Relaxed structures: Fm-3m Xe(100) on F-43m CdTe(100)

5 cells of Xe(100) on 4 of CdTe(100), with [031] along [01-1]; the film is strained by −4.6% and −4.6% in the plane and +5.4% along its normal. The learned potential PET-MAD placed the film on the substrate, for up to three pairs of terminations. DFT then relaxed up to 6 Å on each side of the interface, with the rest of the substrate held and the rest of the film rigid, and the same atoms of each slab alone.

The interface (Cd28Te28Xe30), relaxed in r2SCAN+rVV10:
86
Lattice="0 9.2304 0 -9.2304 0 0 0 0 53.76" pbc="T T F"
Cd -6.926 2.304 6.876
Te -4.296 2.308 6.907
Te -0.323 2.311 6.912
Te -8.912 6.923 6.907
Te -4.938 6.926 6.912
Cd -2.311 6.919 6.876
Cd -4.615 0.003 8.591
Cd 0 0.001 8.588
Cd -4.615 4.616 8.588
Cd 0 4.618 8.591
Te -6.925 0.015 10.238
Te -6.922 4.602 10.238
Te -2.309 4.63 10.238
Te -2.307 9.217 10.238
Cd -6.923 2.308 11.863
Cd -2.308 2.308 11.863
Cd -6.923 6.923 11.863
Cd -2.308 6.923 11.863
Te -4.615 2.308 13.495
Te 0 2.308 13.495
Te -4.615 6.923 13.495
Te 0 6.923 13.495
Cd -4.615 0 15.127
Cd 0 0 15.127
Cd -4.615 4.615 15.127
Cd 0 4.615 15.127
Te -6.923 0 16.758
Te -2.308 0 16.758
Te -6.923 4.615 16.758
Te -2.308 4.615 16.758
Cd -6.923 2.308 18.39
Cd -2.308 2.308 18.39
Cd -6.923 6.923 18.39
Cd -2.308 6.923 18.39
Te -4.615 2.308 20.022
Te 0 2.308 20.022
Te -4.615 6.923 20.022
Te 0 6.923 20.022
Cd -4.615 0 21.653
Cd 0 0 21.653
Cd -4.615 4.615 21.653
Cd 0 4.615 21.653
Te -6.942 4.621 23.28
Te -2.29 4.617 23.282
Te -6.905 9.224 23.281
Te -2.324 9.225 23.282
Cd -6.922 2.308 24.921
Cd -2.301 2.305 24.928
Cd -6.934 6.923 24.944
Cd -2.307 6.921 24.942
Te -9.222 1.943 26.602
Te -4.614 2.672 26.594
Te -4.621 6.614 26.614
Te -0.006 7.23 26.635
Cd -4.624 0.028 26.683
Cd -9.227 4.586 26.698
Xe -6.338 5.122 30.32
Xe -8.088 8.943 30.439
Xe -2.57 7.052 30.453
Xe -0.821 3.375 30.617
Xe -4.415 1.463 30.705
Xe -1.644 0.574 33.805
Xe -7.205 2.434 33.781
Xe -3.518 4.286 33.813
Xe -9.031 6.134 33.772
Xe -5.349 7.949 33.769
Xe -4.438 1.507 36.997
Xe -0.745 3.353 36.997
Xe -6.284 5.2 36.997
Xe -2.591 7.046 36.997
Xe -8.13 8.892 36.997
Xe -1.668 0.584 40.222
Xe -7.207 2.43 40.222
Xe -3.514 4.277 40.222
Xe -9.053 6.123 40.222
Xe -5.361 7.969 40.222
Xe -4.442 1.495 43.497
Xe -0.75 3.341 43.497
Xe -6.288 5.187 43.497
Xe -2.596 7.033 43.497
Xe -8.134 8.879 43.497
Xe -1.677 0.579 46.803
Xe -7.216 2.425 46.803
Xe -3.523 4.271 46.803
Xe -9.062 6.117 46.803
Xe -5.37 7.963 46.803

The strained slab of Fm-3m Xe(100) alone (Xe30), relaxed in r2SCAN+rVV10:
30
Lattice="0 9.2304 0 -9.2304 0 0 0 0 30.24" pbc="T T F"
Xe -4.442 1.499 6.941
Xe -0.75 3.345 6.941
Xe -6.292 5.193 6.945
Xe -2.597 7.035 6.934
Xe -8.137 8.885 6.937
Xe -1.679 0.581 10.232
Xe -7.217 2.429 10.229
Xe -3.522 4.275 10.224
Xe -9.062 6.122 10.23
Xe -5.371 7.967 10.224
Xe -4.436 1.51 13.5
Xe -0.744 3.356 13.5
Xe -6.282 5.202 13.5
Xe -2.59 7.048 13.5
Xe -8.128 8.894 13.5
Xe -1.667 0.587 16.725
Xe -7.205 2.433 16.725
Xe -3.513 4.279 16.725
Xe -9.051 6.125 16.725
Xe -5.359 7.971 16.725
Xe -4.44 1.497 20
Xe -0.748 3.343 20
Xe -6.286 5.189 20
Xe -2.594 7.035 20
Xe -8.133 8.881 20
Xe -1.676 0.581 23.306
Xe -7.214 2.427 23.306
Xe -3.522 4.273 23.306
Xe -9.06 6.119 23.306
Xe -5.368 7.965 23.306

The interface (Cd28Te28Xe30), relaxed in r2SCAN+rVV10:
86
Lattice="0 9.2304 0 -9.2304 0 0 0 0 57.6" pbc="T T F"
Te -0.024 2.299 7.035
Te -4.64 6.915 7.035
Cd -9.229 0.595 9.105
Cd -9.217 4.02 9.095
Cd -4.614 5.21 9.105
Cd -4.602 8.635 9.095
Te -6.919 0.006 10.619
Te -2.306 0.007 10.631
Te -6.921 4.622 10.631
Te -2.304 4.622 10.619
Cd -6.899 2.311 12.275
Cd -2.329 2.32 12.276
Cd -6.945 6.935 12.276
Cd -2.283 6.926 12.275
Te -4.615 2.308 13.897
Te 0 2.308 13.897
Te -4.615 6.923 13.897
Te 0 6.923 13.897
Cd -4.615 0 15.528
Cd 0 0 15.528
Cd -4.615 4.615 15.528
Cd 0 4.615 15.528
Te -6.923 0 17.16
Te -2.308 0 17.16
Te -6.923 4.615 17.16
Te -2.308 4.615 17.16
Cd -6.923 2.308 18.792
Cd -2.308 2.308 18.792
Cd -6.923 6.923 18.792
Cd -2.308 6.923 18.792
Te -4.615 2.308 20.424
Te 0 2.308 20.424
Te -4.615 6.923 20.424
Te 0 6.923 20.424
Cd -4.615 0 22.055
Cd 0 0 22.055
Cd -4.615 4.615 22.055
Cd 0 4.615 22.055
Te -6.923 0 23.687
Te -2.308 0 23.687
Te -6.923 4.615 23.687
Te -2.308 4.615 23.687
Cd -6.92 2.327 25.319
Cd -2.311 2.286 25.32
Cd -6.921 6.904 25.314
Cd -2.307 6.944 25.316
Te -4.617 2.303 26.975
Te -0.001 2.307 26.966
Te -9.227 6.942 26.955
Te -4.617 6.929 26.957
Cd -8.639 0.007 28.52
Cd -4.006 4.619 28.488
Cd -0.593 4.628 28.476
Cd -5.218 9.222 28.515
Te -2.292 4.7 30.541
Te -6.926 9.193 30.576
Xe -1.386 0.836 32.793
Xe -8.77 6.432 33.88
Xe -6.998 2.588 34.131
Xe -4.863 8.134 34.164
Xe -3.176 4.293 34.434
Xe -5.943 5.34 37.439
Xe -7.801 9.017 37.359
Xe -4.091 1.597 37.475
Xe -0.375 3.484 37.458
Xe -2.222 7.167 37.454
Xe -1.317 0.716 40.675
Xe -6.855 2.562 40.675
Xe -3.163 4.408 40.675
Xe -8.701 6.254 40.675
Xe -5.009 8.1 40.675
Xe -4.086 1.639 43.9
Xe -0.394 3.485 43.9
Xe -5.932 5.331 43.9
Xe -2.24 7.177 43.9
Xe -7.778 9.023 43.9
Xe -1.321 0.703 47.175
Xe -6.859 2.549 47.175
Xe -3.167 4.395 47.175
Xe -8.705 6.241 47.175
Xe -5.013 8.087 47.175
Xe -4.095 1.633 50.481
Xe -0.403 3.479 50.481
Xe -5.941 5.325 50.481
Xe -2.249 7.171 50.481
Xe -7.787 9.018 50.481
